Relaxed point defects in K3DyAs2S8 (C2/c)

Each is one defect in a periodic cell, named by the atoms that it adds and removes. Nearby atoms may have rearranged, and its site needn't be the most stable one. Unless it was free, the lattice is the bulk crystal's, which may come from another functional.

As in place of one K atom (As9Dy4K11S32, charge +1, atomic moments summing to 0.7 μB), loosely relaxed in r2SCAN+rVV10:
56
Lattice="-10.3074 0 -0.1041 -5.1537 -9.2592 -0.0521 2.3248 0 15.6388" pbc="T T T"
S -10.316 -6.635 0.037
S -4.938 -2.262 -0.004
S -7.854 -8.901 0.556
As -2.868 -1.849 0.62
S -3.129 -5.451 0.651
S -8.935 -3.396 1.121
K -6.291 -0.034 1.905
Dy -11.099 -4.788 2.002
K -6.07 -4.748 2.007
S -2.421 -2.578 2.596
S -9.383 -0.223 2.686
As -9.021 -2.277 3.006
S -8.987 -6.141 3.329
S -12.375 -6.633 3.602
K -7.174 -8.861 3.691
S -7.14 -2.622 4.057
S -10.398 -3.293 4.406
As -10.497 -7.056 4.627
S -10.196 -9.151 4.775
S -5.952 -6.036 4.923
K -8.193 -0.018 5.723
Dy -8.182 -4.558 5.773
K -3.015 -4.334 5.773
S -10.468 -6.018 6.526
S -6.172 -9.245 6.597
As -5.902 -7.147 6.789
S -5.892 -3.347 7.191
S -9.25 -2.83 7.649
S -3.984 -6.759 7.72
K -4.055 -0.144 7.766
S -7.367 -6.257 8.146
As -7.321 -2.392 8.543
S -7.12 -0.288 8.739
S -2.944 -3.369 8.99
Dy -5.086 -5.044 9.519
K -10.253 -5.084 9.671
K 0.031 -0.133 9.682
S -7.108 -3.401 10.469
S -2.786 -6.57 10.615
S -3.223 -0.355 10.767
As -2.78 -2.433 10.93
S -6.115 -6.697 11.5
S -0.779 -2.632 11.743
K -6.186 -0.357 11.729
As -4.081 -6.91 12.295
S -3.987 -3.541 12.414
S -3.955 -9.097 12.946
S -10.042 -5.83 12.854
K -7.271 -8.994 13.522
K -7.018 -4.356 13.596
Dy -1.628 -4.114 13.877
S -10.645 -8.774 14.697
S 0.692 -2.693 14.727
As -9.98 -6.757 14.821
S -3.671 -6.303 14.846
As -3.328 -8.514 15.123

As in place of one Dy atom (As9Dy3K12S32, charge +2), loosely relaxed in r2SCAN+rVV10:
56
Lattice="-10.3074 0 -0.1041 -5.1537 -9.2592 -0.0521 2.3248 0 15.6388" pbc="T T T"
S -10.456 -6.576 0.078
S -3.499 -6.086 0.383
As -3.334 -2.215 0.715
S -3.108 -0.129 0.909
As -12.047 -4.926 1.318
S -9.265 -4.201 1.902
K -6.203 -0.13 1.899
K -5.985 -4.853 1.979
S -9.311 -0.451 2.506
S -3.218 -3.288 2.628
S -8.805 -5.678 3.184
As -9.067 -2.359 3.366
S -12.475 -6.477 3.504
K -1.853 -0.079 3.875
S -7.062 -2.598 4.123
S -10.006 -8.74 4.549
As -10.567 -6.705 4.48
S -10.391 -2.992 4.877
S -6.141 -6.08 5.018
K -13.285 -9.075 5.71
K -3.056 -4.266 5.821
Dy -8.068 -4.352 6.042
S -10.433 -5.894 6.454
S -6.091 -9.133 6.781
As -5.912 -7.027 6.971
S -5.766 -3.14 7.357
K -4.01 -0.015 7.668
S -3.985 -6.544 7.843
S -9.147 -2.581 7.771
S -7.361 -6.052 8.291
As -7.228 -2.157 8.672
S -6.995 -0.048 8.74
S -2.66 -3.395 8.982
K -10.098 -4.938 9.701
Dy -4.982 -4.769 9.721
K 0.167 -0.084 9.747
S -7.111 -3.17 10.583
S -2.954 -0.224 10.604
As -2.644 -2.307 10.856
S -2.722 -6.084 11.101
S -6.065 -6.65 11.458
K -5.948 -0.137 11.645
S -0.754 -2.685 11.89
S -4.119 -3.22 12.199
As -4.159 -7.065 12.41
S -3.857 -9.159 12.598
S -10.043 -6.167 12.728
K -7.011 -9.174 13.484
Dy -1.952 -4.541 13.478
K -6.974 -4.444 13.553
S -4.107 -6.06 14.364
S -10.16 -9.227 14.578
As -9.914 -7.142 14.625
S -9.723 -3.26 15.094
S -2.864 -2.69 15.355
K -2.98 -9.006 15.475

As in place of one Dy atom (As9Dy3K12S32, charge +1, atomic moments summing to 0.7 μB), loosely relaxed in r2SCAN+rVV10:
56
Lattice="-10.3074 0 -0.1041 -5.1537 -9.2592 -0.0521 2.3248 0 15.6388" pbc="T T T"
S -10.379 -6.689 0.106
S -3.397 -6.079 0.487
As -3.255 -2.261 0.685
S -3.084 -0.173 0.978
S -9.003 -3.821 1.549
As -11.969 -5.084 1.594
K -6.2 -0.184 1.881
K -5.842 -4.819 2.117
S -3.102 -3.324 2.64
S -8.76 -5.468 2.714
S -9.318 -0.281 2.67
As -9.008 -2.289 3.263
S -12.403 -6.5 3.449
K -1.974 -0.24 3.954
S -7.067 -2.546 4.184
As -10.343 -6.814 4.427
S -10.213 -8.952 4.66
S -10.37 -3.101 4.688
S -6.42 -6.238 4.973
K -13.343 -9.066 5.729
K -2.957 -4.254 5.83
Dy -8.176 -4.365 5.974
S -10.467 -5.953 6.444
S -6.159 -9.183 6.851
As -6.023 -7.064 6.959
S -5.827 -3.198 7.334
K -9.237 -9 7.655
S -4.066 -6.53 7.752
S -9.214 -2.605 7.758
S -7.41 -6.068 8.329
As -7.277 -2.204 8.644
S -7.048 -0.092 8.738
S -2.728 -3.383 8.956
K -10.153 -4.95 9.682
Dy -5.012 -4.793 9.716
K 0.153 -0.057 9.785
S -7.14 -3.2 10.57
S -2.985 -0.205 10.602
As -2.68 -2.294 10.829
S -2.712 -6.07 11.079
S -6.042 -6.62 11.54
K -5.978 -0.148 11.647
S -0.765 -2.639 11.815
S -4.11 -3.212 12.208
As -4.105 -7.034 12.444
S -3.848 -9.135 12.645
S -10.025 -6.146 12.765
K -7.004 -9.214 13.517
Dy -1.855 -4.441 13.541
K -6.94 -4.415 13.684
S -3.971 -6.031 14.389
S -10.203 -9.21 14.569
As -9.854 -7.133 14.665
S -9.803 -3.224 14.915
S -2.867 -2.706 15.449
K -2.975 -9.002 15.563

One interstitial H atom (As8Dy4HK12S32, charge +1), loosely relaxed in r2SCAN+rVV10:
57
Lattice="-10.3074 0 -0.1041 -5.1537 -9.2592 -0.0521 2.3248 0 15.6388" pbc="T T T"
S -10.23 -6.567 0.096
S -13.587 -6.088 0.549
As -3.38 -2.364 0.805
S -3.006 -0.275 0.914
H -13.875 -7.327 1.061
S -9.086 -3.258 1.073
K -6.268 -4.897 1.911
Dy -11.266 -4.729 1.969
K -6.074 -0.099 1.971
S -9.283 -0.09 2.715
S -3.312 -3.312 2.751
As -9.001 -2.193 2.978
S -8.984 -6.004 3.308
S -12.337 -6.576 3.681
K -7.135 -9.147 3.818
S -7.109 -2.569 3.969
S -10.485 -3.092 4.287
As -10.421 -6.959 4.645
S -10.137 -9.052 4.839
S -5.91 -5.957 5.009
K -13.303 -9.101 5.702
Dy -8.118 -4.431 5.783
K -2.999 -4.278 5.864
S -10.371 -5.887 6.521
S -6.081 -9.065 6.741
As -5.845 -6.962 6.942
S -5.827 -3.17 7.222
S -9.209 -2.629 7.54
K -3.969 -0.015 7.782
S -3.946 -6.55 7.925
S -7.331 -6.027 8.232
As -7.305 -2.221 8.514
S -7.044 -0.121 8.712
S -2.807 -3.222 8.968
K -10.157 -4.903 9.618
Dy -5.038 -4.746 9.683
K 0.16 -0.087 9.738
S -7.245 -3.223 10.45
S -2.957 -0.105 10.704
As -2.72 -2.207 10.876
S -2.684 -6 11.142
S -6.029 -6.609 11.493
K -5.97 -0.045 11.65
S -0.805 -2.63 11.837
S -4.2 -3.133 12.192
As -4.115 -6.999 12.448
S -3.826 -9.098 12.618
S -10.012 -6.018 12.841
Dy -1.967 -4.415 13.519
K -6.939 -9.17 13.577
K -6.956 -4.367 13.555
S -4.032 -6.014 14.39
S -10.076 -9.104 14.609
As -9.751 -7.029 14.717
S -9.949 -3.483 15.079
S -2.955 -2.7 15.441
K -8.024 -0.523 15.426

One interstitial H atom (As8Dy4HK12S32, charge -1), loosely relaxed in r2SCAN+rVV10:
57
Lattice="-10.3074 0 -0.1041 -5.1537 -9.2592 -0.0521 2.3248 0 15.6388" pbc="T T T"
S -10.332 -6.465 -0.016
K -5.208 -8.853 0.077
S -3.385 -6.051 0.602
As -3.343 -2.191 0.857
S -9.117 -3.269 1.127
S -3.062 -0.098 1.109
Dy -11.383 -4.74 1.869
K -6.191 -4.88 1.977
K -6.17 -0.009 1.985
S -3.286 -3.23 2.778
S -9.314 -0.138 2.861
As -9.035 -2.239 3.029
S -9.137 -5.981 3.203
S -12.418 -6.565 3.696
S -7.137 -2.616 4.022
K -2.01 -0.294 4.043
S -10.497 -3.154 4.359
As -10.483 -6.951 4.622
S -10.175 -9.04 4.89
S -6.407 -6.418 4.885
K -13.334 -9.21 5.737
Dy -8.176 -4.501 5.765
K -2.827 -4.199 5.943
S -10.397 -5.931 6.543
As -5.96 -7.16 6.875
S -0.978 -0.025 6.991
S -5.81 -3.319 7.052
S -3.992 -6.651 7.606
S -9.136 -2.734 7.632
K -9.126 -8.94 7.911
S -7.294 -6.115 8.249
As -7.162 -2.304 8.459
H -12.095 -6.125 8.707
S -6.985 -0.193 8.657
S -3.071 -2.81 8.893
Dy -4.797 -4.894 9.566
K -4.896 -9.25 9.901
K -9.699 -4.83 9.931
S -2.218 -6.088 10.107
S -6.901 -3.228 10.401
As -2.702 -2.205 10.948
S -2.992 -0.093 10.976
S -5.739 -6.518 11.516
K -11.211 -9.056 11.588
S -0.799 -2.664 11.905
S -4.015 -3.45 12.184
As -3.788 -6.805 12.632
S -10.243 -6.071 12.817
S -3.774 -8.992 12.85
K -6.872 -4.252 13.562
K -6.801 -8.896 13.69
Dy -1.965 -4.438 13.839
S -10.095 -9.095 14.628
S -4.241 -5.868 14.654
As -9.938 -6.985 14.768
S 0.428 -3.171 15.201
S -2.943 -2.553 15.561

One interstitial H atom (As8Dy4HK12S32, atomic moments summing to 0.7 μB), loosely relaxed in r2SCAN+rVV10:
57
Lattice="-10.3074 0 -0.1041 -5.1537 -9.2592 -0.0521 2.3248 0 15.6388" pbc="T T T"
K -5.171 -8.969 -0.025
S -10.286 -6.464 0.013
S -3.327 -5.962 0.58
As -3.291 -2.129 0.831
S -3.034 -0.029 1.031
S -9.058 -3.22 1.109
K -11.276 -9.245 1.946
K -6.162 -4.833 1.932
Dy -11.316 -4.685 1.87
S -3.227 -3.151 2.745
S -9.269 -0.079 2.811
As -8.992 -2.176 3.011
S -9.064 -5.934 3.243
S -12.372 -6.528 3.66
S -7.097 -2.556 4.011
K -1.975 -0.069 3.955
S -10.463 -3.088 4.335
As -10.454 -6.89 4.628
S -10.134 -8.978 4.892
S -6.191 -6.173 4.908
K -13.277 -9.123 5.719
Dy -8.175 -4.421 5.749
K -2.884 -4.169 5.849
S -10.407 -5.851 6.538
S -6.081 -9.166 6.819
As -5.898 -7.048 6.863
S -5.836 -3.224 7.127
S -9.184 -2.646 7.617
S -3.948 -6.548 7.67
K -9.09 -9.027 7.864
S -7.304 -6.071 8.216
As -7.239 -2.253 8.497
S -6.987 -0.144 8.716
S -2.997 -2.921 8.89
Dy -4.953 -4.822 9.55
K -9.851 -4.917 9.757
K 0.12 -0.101 9.832
H -12.817 -7.287 9.861
S -2.463 -6.004 10.413
S -7.048 -3.212 10.44
As -2.682 -2.251 10.925
S -3.003 -0.144 10.932
S -5.904 -6.571 11.46
S -0.745 -2.69 11.825
K -5.992 -0.257 11.755
S -3.978 -3.492 12.181
As -3.962 -6.941 12.473
S -3.819 -9.092 12.685
S -10.167 -6.067 12.806
K -6.857 -4.309 13.585
K -6.886 -8.959 13.667
Dy -1.797 -4.348 13.843
S -4.021 -5.944 14.486
S -10.072 -9.066 14.657
As -9.891 -6.953 14.775
S 0.506 -3.088 15.175
S -2.886 -2.52 15.517

One interstitial Mg atom (As8Dy4K12MgS32, charge +2), relaxed in r2SCAN+rVV10:
57
Lattice="-10.3074 0 -0.1041 -5.1537 -9.2592 -0.0521 2.3248 0 15.6388" pbc="T T T"
K -10.215 -0.357 0.001
S -10.345 -6.474 0.133
As -3.363 -2.424 0.997
S -8.946 -3.185 1.129
S -2.944 -0.357 1.276
K -6.168 -0.008 1.674
K -6.102 -5.07 2.015
Dy -11.149 -4.609 2.015
S -3.325 -3.621 2.786
S -9.137 -0.083 2.843
As -8.893 -2.184 3.073
S -8.958 -5.984 3.239
S -12.321 -6.527 3.573
K -6.975 -9.166 4.037
S -7.037 -2.669 4.06
S -10.472 -3.058 4.309
S -10.172 -9.141 4.543
As -10.412 -7.042 4.486
S -6.023 -6.126 5.183
K -13.303 -9.009 5.727
Dy -8.174 -4.499 5.779
K -2.977 -4.424 5.902
S -10.3 -6.148 6.466
S -6.092 -9.159 6.996
As -5.937 -7.052 7.152
S -5.892 -3.286 7.288
S -9.277 -2.67 7.508
K -4.132 -0.199 7.504
S -4.02 -6.551 8.085
S -7.406 -6.069 8.453
As -7.398 -2.281 8.506
S -7.081 -0.179 8.658
S -2.934 -3.198 9.012
K -10.424 -4.853 9.475
Dy -5.155 -4.709 9.728
K 0.261 -0.048 9.914
S -2.99 -0.063 10.341
S -7.396 -3.241 10.479
As -2.767 -2.171 10.897
S -2.749 -5.937 11.346
K -6.178 -0.419 11.526
S -6.061 -6.582 11.61
S -0.847 -2.559 11.819
Mg -8.322 -7.587 11.946
S -4.22 -2.976 12.28
S -9.594 -5.583 12.633
As -4.149 -6.893 12.698
S -3.751 -8.969 12.855
Dy -1.944 -4.393 13.654
K -6.959 -4.099 13.708
S -9.473 -8.829 13.796
K -1.343 -0.312 13.998
As -9.732 -6.793 14.502
S -4.316 -5.708 14.492
S -1.416 -6.528 15.334
S 0.388 -3.36 15.253
S -2.93 -2.673 15.577

One interstitial Mg atom (As8Dy4K12MgS32), loosely relaxed in r2SCAN+rVV10:
57
Lattice="-10.3074 0 -0.1041 -5.1537 -9.2592 -0.0521 2.3248 0 15.6388" pbc="T T T"
S -11.582 -3.004 0.121
S -10.143 -6.643 0.193
S -13.514 -6.183 0.176
As -3.286 -2.438 0.844
S -3.333 -0.3 0.946
S -8.847 -3.678 1.137
K -6.123 -5.186 1.995
Dy -11.287 -4.875 2.026
K -6.213 -0.163 2.091
S -9.373 -0.306 2.541
S -3.435 -3.497 2.749
As -9.011 -2.38 2.878
S -9.064 -6.174 3.47
S -12.453 -6.704 3.738
K -2.133 -0.349 3.853
S -7.191 -2.661 4.004
S -10.554 -3.184 4.216
As -10.565 -7.064 4.783
S -5.939 -5.817 5.049
S -10.266 -9.148 5.06
K -13.51 -9.202 5.566
Dy -8.31 -4.484 5.786
K -3.023 -4.227 5.888
S -10.549 -5.916 6.63
S -6.241 -8.976 6.696
As -5.912 -6.886 6.928
S -6.111 -3.204 7.014
S -9.373 -2.619 7.574
S -4.013 -6.507 7.906
K -9.179 -8.732 8.013
S -7.44 -5.979 8.215
As -7.407 -2.122 8.403
S -7.167 -0.024 8.545
S -3.574 -2.555 8.601
Dy -5.146 -4.51 9.442
K 0.037 -0.056 9.647
K -9.947 -4.451 10.056
S -7.19 -2.98 10.417
As -2.399 -2.424 10.507
S -2.241 -6.146 11.011
S -5.794 -6.515 11.205
S -2.807 -0.319 11.162
K -11.044 -9.2 11.409
S -3.918 -3.453 11.944
As -3.893 -7 12.156
S -3.722 -9.118 12.332
S -9.585 -6.261 12.734
S -0.612 -2.537 12.926
Mg -2.927 -1.689 13.35
Dy -1.665 -4.793 13.481
K -6.998 -4.272 13.52
K -6.427 -8.369 13.66
S -4.004 -6.155 14.171
S -4.66 -0.064 14.611
As -9.595 -7.146 14.707
K -2.942 -9.211 15.359
S -2.832 -3.127 15.45

One interstitial Mg atom (As8Dy4K12MgS32, charge -2), loosely relaxed in r2SCAN+rVV10:
57
Lattice="-10.3074 0 -0.1041 -5.1537 -9.2592 -0.0521 2.3248 0 15.6388" pbc="T T T"
S -10.663 -6.404 0.131
K -0.068 -0.059 0.094
As -3.397 -2.179 0.767
S -3.182 -0.042 0.827
S -9.247 -3.301 1.168
S -3.544 -6.291 1.492
K -11.446 -9.168 1.684
K -6.285 -4.848 1.797
Dy -11.472 -4.802 2.071
S -3.185 -2.918 2.814
S -9.305 -0.214 2.894
As -9.061 -2.32 3.088
S -8.97 -6.126 3.367
K -7.201 -9.111 3.723
S -12.283 -6.759 3.797
S -7.109 -2.699 3.978
S -10.47 -3.293 4.447
As -10.37 -7.098 4.749
S -10.083 -9.202 4.914
S -5.868 -6.103 4.919
K -13.238 -9.256 5.762
Dy -8.08 -4.584 5.756
K -3.032 -4.363 5.782
S -10.288 -6.03 6.631
S -6.154 -9.215 6.68
As -5.797 -7.12 6.845
S -5.696 -3.155 7.225
S -9.118 -2.69 7.435
S -3.89 -6.721 7.793
K -9.164 -8.95 7.927
S -7.221 -6.11 8.145
As -7.259 -2.315 8.502
S -2.555 -3.98 8.83
S -7.062 -0.226 8.837
Dy -4.97 -4.835 9.521
K -10.036 -4.868 9.589
K 0.051 -0.045 9.752
S -7.273 -3.458 10.338
As -2.838 -2.305 10.393
S -8.615 -8.609 10.849
S -12.175 -6.546 11.396
S -5.55 -6.729 11.458
S -0.92 -2.378 11.533
K -6.027 -0.968 11.74
S -4.051 -3.55 11.892
Mg -9.848 -7.286 12.263
As -3.694 -7.216 12.52
S -9.32 -5.009 12.548
S 1.374 -0.073 12.772
Dy -1.505 -4.335 13.319
K -7.047 -9.182 13.425
K -6.522 -4.661 13.756
S -10.405 -8.615 14.33
S -3.573 -6.154 14.418
As -10.49 -6.468 15.066
S 0.376 -3.259 15.188
S -2.915 -2.672 15.34

One interstitial Mg atom (As8Dy4K12MgS32, charge -1, atomic moments summing to 0.7 μB), loosely relaxed in r2SCAN+rVV10:
57
Lattice="-10.3074 0 -0.1041 -5.1537 -9.2592 -0.0521 2.3248 0 15.6388" pbc="T T T"
S -10.61 -6.501 0.087
K 0.001 -0.022 0.087
As -3.364 -2.268 0.754
S -3.093 -0.146 0.872
S -9.221 -3.324 1.154
S -3.479 -6.437 1.394
K -11.422 -9.21 1.7
K -6.176 -4.857 1.815
Dy -11.432 -4.851 2.031
S -3.242 -3.075 2.776
S -9.279 -0.23 2.883
As -9.046 -2.335 3.07
S -8.928 -6.136 3.35
K -7.134 -9.182 3.774
S -12.265 -6.718 3.851
S -7.103 -2.71 3.957
S -10.479 -3.31 4.409
As -10.328 -7.103 4.723
S -10.077 -9.216 4.811
S -5.802 -6.032 4.988
K -13.183 -9.203 5.742
Dy -8.07 -4.568 5.751
K -2.981 -4.29 5.828
S -5.994 -9.106 6.724
S -10.168 -6.136 6.66
As -5.718 -7.007 6.929
S -5.831 -3.236 7.094
S -9.148 -2.613 7.364
K -9.079 -9.126 7.768
S -3.81 -6.561 7.912
S -7.189 -6.102 8.247
As -7.282 -2.302 8.438
S -6.977 -0.234 8.825
S -2.979 -2.975 8.889
K -10.433 -4.58 9.455
Dy -5.039 -4.707 9.566
K 0.138 -0.081 9.758
S -7.399 -3.468 10.276
S -8.518 -8.836 10.753
As -2.986 -2.082 10.948
S -12.222 -6.563 11.317
S -5.581 -6.714 11.435
S -0.945 -2.338 11.731
K -6.19 -1.092 11.78
Mg -9.919 -7.409 12.112
S -4.135 -3.698 12.083
S -9.339 -5.148 12.308
As -3.736 -7.231 12.493
S 1.32 -0.08 12.777
Dy -1.473 -4.452 13.37
K -7.026 -9.009 13.575
K -6.638 -4.682 13.782
S -10.339 -8.702 14.194
S -3.537 -6.221 14.407
As -10.418 -6.566 14.994
S -9.876 -3.38 15.117
S -2.859 -2.708 15.283

One interstitial Mg atom (As8Dy4K12MgS32, charge +1, atomic moments summing to 0.7 μB), loosely relaxed in r2SCAN+rVV10:
57
Lattice="-10.3074 0 -0.1041 -5.1537 -9.2592 -0.0521 2.3248 0 15.6388" pbc="T T T"
S -10.426 -6.729 0.418
As -3.369 -2.605 0.75
S -3.111 -0.498 0.797
S -9.04 -3.342 1.104
K -6.216 -5.19 1.945
Dy -11.236 -4.724 2.094
K -6.086 -0.154 2.113
S -3.409 -3.53 2.702
S -9.297 -0.117 2.661
As -9.001 -2.2 2.957
S -9.009 -6.038 3.443
S -12.4 -6.577 3.754
K -2.062 -0.07 3.85
S -7.135 -2.605 3.972
S -10.526 -3.043 4.285
As -10.502 -6.948 4.764
S -10.185 -9.029 5.047
S -5.889 -5.786 5.043
K -13.402 -9.08 5.653
Dy -8.212 -4.396 5.795
K -2.969 -4.183 5.867
S -10.461 -5.822 6.618
S -6.157 -8.926 6.742
As -5.835 -6.835 6.936
S -5.984 -3.05 7.084
S -9.3 -2.553 7.58
S -3.935 -6.433 7.907
K -9.122 -8.74 8.022
S -7.37 -5.897 8.197
As -7.367 -2.062 8.466
S -12.273 -9.23 8.609
S -3.343 -2.623 8.599
Dy -5.122 -4.473 9.437
K 0.096 -0.043 9.713
K -9.945 -4.671 9.884
S -7.206 -2.998 10.442
As -2.391 -2.343 10.64
S -5.777 -6.518 11.133
S -2.178 -6.304 11.21
S -2.864 -0.255 11.195
K -11.152 -9.25 11.57
S -3.902 -3.468 11.909
As -3.965 -6.987 12.252
S -3.871 -9.094 12.54
S -0.682 -2.615 12.502
S -9.45 -6.3 12.817
Mg -2.954 -1.665 13.348
K -6.943 -4.286 13.48
Dy -1.66 -4.893 13.557
K -6.588 -8.132 13.743
S -4.207 -5.938 14.158
S -4.555 -0.227 14.646
As -9.741 -7.293 14.722
S -9.81 -3.725 15.227
S -11.713 -6.803 15.408
S -2.935 -3.144 15.392
K -7.943 -0.54 15.365

One interstitial Zn atom (As8Dy4K12S32Zn, charge +2), loosely relaxed in r2SCAN+rVV10:
57
Lattice="-10.3074 0 -0.1041 -5.1537 -9.2592 -0.0521 2.3248 0 15.6388" pbc="T T T"
K -10.273 -0.255 0.037
S -10.218 -6.585 0.152
S -3.357 -6.157 0.486
As -3.326 -2.248 0.748
S -3.116 -0.143 0.871
S -9.097 -3.237 1.169
K -6.178 -5.029 1.906
Dy -11.32 -4.742 1.872
K -6.166 -0.218 1.938
S -3.213 -3.202 2.695
S -9.247 -0.161 2.964
As -8.993 -2.261 3.105
S -8.981 -6.146 3.308
S -12.398 -6.617 3.595
K -2.037 -0.163 3.828
S -7.07 -2.744 4.023
S -10.473 -3.239 4.384
As -10.52 -7.046 4.563
S -10.215 -9.141 4.796
S -5.784 -5.83 4.974
Dy -8.242 -4.64 5.584
K -13.196 -9.171 5.825
K -3.017 -4.259 5.766
S -10.482 -5.989 6.486
S -6.024 -9.033 6.689
As -5.703 -6.939 6.832
S -9.042 -2.638 7.388
K -8.998 -8.575 7.486
S -3.828 -6.622 7.899
S -5.308 -2.841 7.889
S -7.187 -5.866 8.058
As -7.357 -2.439 8.677
S -2.442 -3.655 8.983
S -6.96 -0.315 9.175
K -10.119 -5.123 9.678
Dy -4.97 -4.917 9.732
K -4.952 -9.241 9.762
Zn -4.973 -1.387 9.773
S -2.952 -0.32 10.294
S -7.488 -3.628 10.467
As -2.553 -2.442 10.755
S -2.766 -5.912 11.38
S -6.137 -6.61 11.565
S -4.583 -2.842 11.608
K -11.32 -8.593 11.926
S -0.864 -2.653 12.036
As -4.273 -6.895 12.65
S -3.961 -8.985 12.881
S -9.784 -6.018 12.87
K -7.091 -9.183 13.512
K -6.999 -4.24 13.683
Dy -1.7 -4.632 13.865
S -4.207 -5.683 14.44
S -10.031 -9.149 14.603
As -9.758 -7.046 14.81
S -9.798 -3.232 15.035
S -2.902 -2.771 15.444

One interstitial Zn atom (As8Dy4K12S32Zn), loosely relaxed in r2SCAN+rVV10:
57
Lattice="-10.3074 0 -0.1041 -5.1537 -9.2592 -0.0521 2.3248 0 15.6388" pbc="T T T"
K -5.169 -9.218 0.078
S -10.17 -6.464 0.343
S -3.249 -5.768 0.555
As -3.334 -2.071 0.731
S -8.342 -9.214 0.777
S -9.011 -3.108 1.141
K -6.246 -0.053 1.813
K -6.122 -4.784 1.916
Dy -11.309 -4.507 1.931
S -3.275 -2.987 2.709
S -9.256 -0.066 2.947
As -8.988 -2.171 3.106
S -8.976 -5.951 3.313
S -12.372 -6.488 3.534
K -7.223 -9.166 3.761
S -7.101 -2.626 4.091
S -10.508 -3.111 4.344
As -10.5 -6.93 4.537
S -10.242 -9.032 4.722
S -5.951 -6.128 4.927
Dy -8.154 -4.581 5.75
K -3.091 -4.34 5.79
K -13.289 -9.254 5.871
S -10.47 -5.943 6.462
S -6.23 -9.245 6.729
As -5.873 -7.15 6.85
S -5.707 -3.086 7.414
S -9.218 -2.826 7.561
K -9.369 -9.045 7.783
S -3.964 -6.744 7.801
S -7.3 -6.095 8.102
As -7.385 -2.396 8.636
S -2.516 -4.084 8.897
S -7.254 -0.309 8.992
Dy -5.004 -4.875 9.533
K -10.005 -5.23 9.613
K -0.088 -0.172 9.812
S -7.318 -3.61 10.457
As -2.58 -2.501 10.48
S -8.831 -8.541 10.719
S -5.634 -6.769 11.471
S -1.966 -6.507 11.619
S -0.693 -2.751 11.683
K -6.053 -1.112 11.766
S -3.99 -3.569 11.932
Zn -10.161 -7.512 12.058
As -3.813 -7.248 12.583
S 1.363 -0.094 12.84
S -9.448 -5.446 13.051
K -1.882 -0.011 13.327
Dy -1.729 -4.371 13.574
K -6.457 -4.549 13.737
S -10.157 -8.643 14.305
S -3.821 -6.178 14.477
As -9.67 -6.621 14.893
S 0.567 -2.964 15.19
S -2.887 -2.584 15.341

One interstitial Zn atom (As8Dy4K12S32Zn, charge -2), relaxed in r2SCAN+rVV10:
57
Lattice="-10.3074 0 -0.1041 -5.1537 -9.2592 -0.0521 2.3248 0 15.6388" pbc="T T T"
K -5.247 -9.169 0.056
S -10.714 -6.348 0.093
S -8.369 -9.251 0.765
As -3.387 -2.135 0.755
S -9.278 -3.33 1.188
S -3.556 -6.297 1.529
K -11.485 -9.124 1.629
K -6.32 -4.87 1.784
Dy -11.474 -4.839 2.118
S -3.093 -2.873 2.797
S -9.293 -0.252 2.906
As -9.057 -2.358 3.109
S -8.955 -6.164 3.359
K -7.175 -9.111 3.721
S -12.265 -6.792 3.848
S -7.096 -2.747 3.98
S -10.443 -3.332 4.491
As -10.334 -7.158 4.745
S -5.818 -6.142 4.925
S -4.912 -0.004 4.917
Dy -8.024 -4.639 5.78
K -3.01 -4.395 5.803
K -8.052 -0.089 5.821
S -10.199 -6.127 6.64
S -6.099 -9.246 6.683
As -5.728 -7.15 6.857
S -5.604 -3.228 7.283
S -9.056 -2.799 7.494
S -3.809 -6.798 7.799
K -9.118 -9.083 7.875
S -7.119 -6.146 8.18
As -7.184 -2.409 8.535
S -2.426 -3.94 8.827
S -7.02 -0.307 8.81
K -9.934 -5.101 9.609
Dy -4.78 -4.955 9.663
K 0.136 -0.014 9.766
As -2.741 -2.272 10.338
S -7.162 -3.544 10.371
S -8.745 -8.513 10.791
S -2.396 -6.316 11.158
S -0.859 -2.355 11.532
S -5.794 -6.689 11.599
K -6.099 -0.84 11.715
S -4.042 -3.344 11.909
Zn -9.588 -7.282 12.346
As -3.867 -7.135 12.525
S -9.476 -5.083 12.549
S -3.84 -9.256 12.748
Dy -1.631 -4.279 13.284
K -7.114 -9.236 13.4
K -6.654 -4.491 13.731
S -10.478 -8.465 14.222
S -3.628 -6.057 14.411
As -10.56 -6.345 15.06
S 0.333 -3.189 15.105
S -2.94 -2.644 15.392

One interstitial Zn atom (As8Dy4K12S32Zn, charge -1, atomic moments summing to 0.7 μB), loosely relaxed in r2SCAN+rVV10:
57
Lattice="-10.3074 0 -0.1041 -5.1537 -9.2592 -0.0521 2.3248 0 15.6388" pbc="T T T"
K -5.137 -9.185 -0.029
S -10.613 -6.48 0.017
As -3.329 -2.286 0.772
S -3.048 -0.165 0.886
S -9.183 -3.425 1.163
S -3.464 -6.508 1.405
K -11.403 -9.182 1.679
K -6.153 -4.897 1.824
Dy -11.409 -4.901 2.04
S -3.193 -3.107 2.784
S -9.265 -0.299 2.809
As -9.025 -2.399 3.059
S -8.92 -6.185 3.34
K -7.105 -9.204 3.783
S -12.249 -6.744 3.889
S -7.079 -2.74 3.953
S -10.457 -3.354 4.418
As -10.297 -7.169 4.718
S -4.916 -0.024 4.837
S -5.769 -6.068 5.002
K -8.056 -0.01 5.743
Dy -8.029 -4.598 5.752
K -2.955 -4.333 5.88
S -6.002 -9.132 6.74
S -10.077 -6.226 6.659
As -5.715 -7.03 6.955
S -5.784 -3.289 7.097
S -9.115 -2.68 7.384
K -9.082 -9.199 7.743
S -3.806 -6.639 7.954
S -7.145 -6.1 8.294
As -7.233 -2.351 8.425
S -6.99 -0.256 8.719
S -3.004 -2.981 8.964
K -10.412 -4.652 9.431
Dy -4.934 -4.805 9.702
K 0.12 -0.032 9.777
S -7.295 -3.451 10.303
S -8.486 -8.759 10.709
As -2.965 -2.055 10.999
S -2.386 -6.233 11.166
S -5.825 -6.611 11.621
K -6.2 -0.859 11.627
S -0.918 -2.354 11.769
Zn -9.516 -7.462 12.22
S -4.196 -3.496 12.222
S -9.491 -5.264 12.253
As -3.89 -7.088 12.494
S -3.842 -9.211 12.663
Dy -1.578 -4.435 13.383
K -6.984 -9.074 13.612
K -6.857 -4.425 13.733
S -10.339 -8.613 14.065
S -3.559 -6.169 14.437
As -10.44 -6.506 14.976
S -9.874 -3.412 15.116
S -2.855 -2.684 15.335
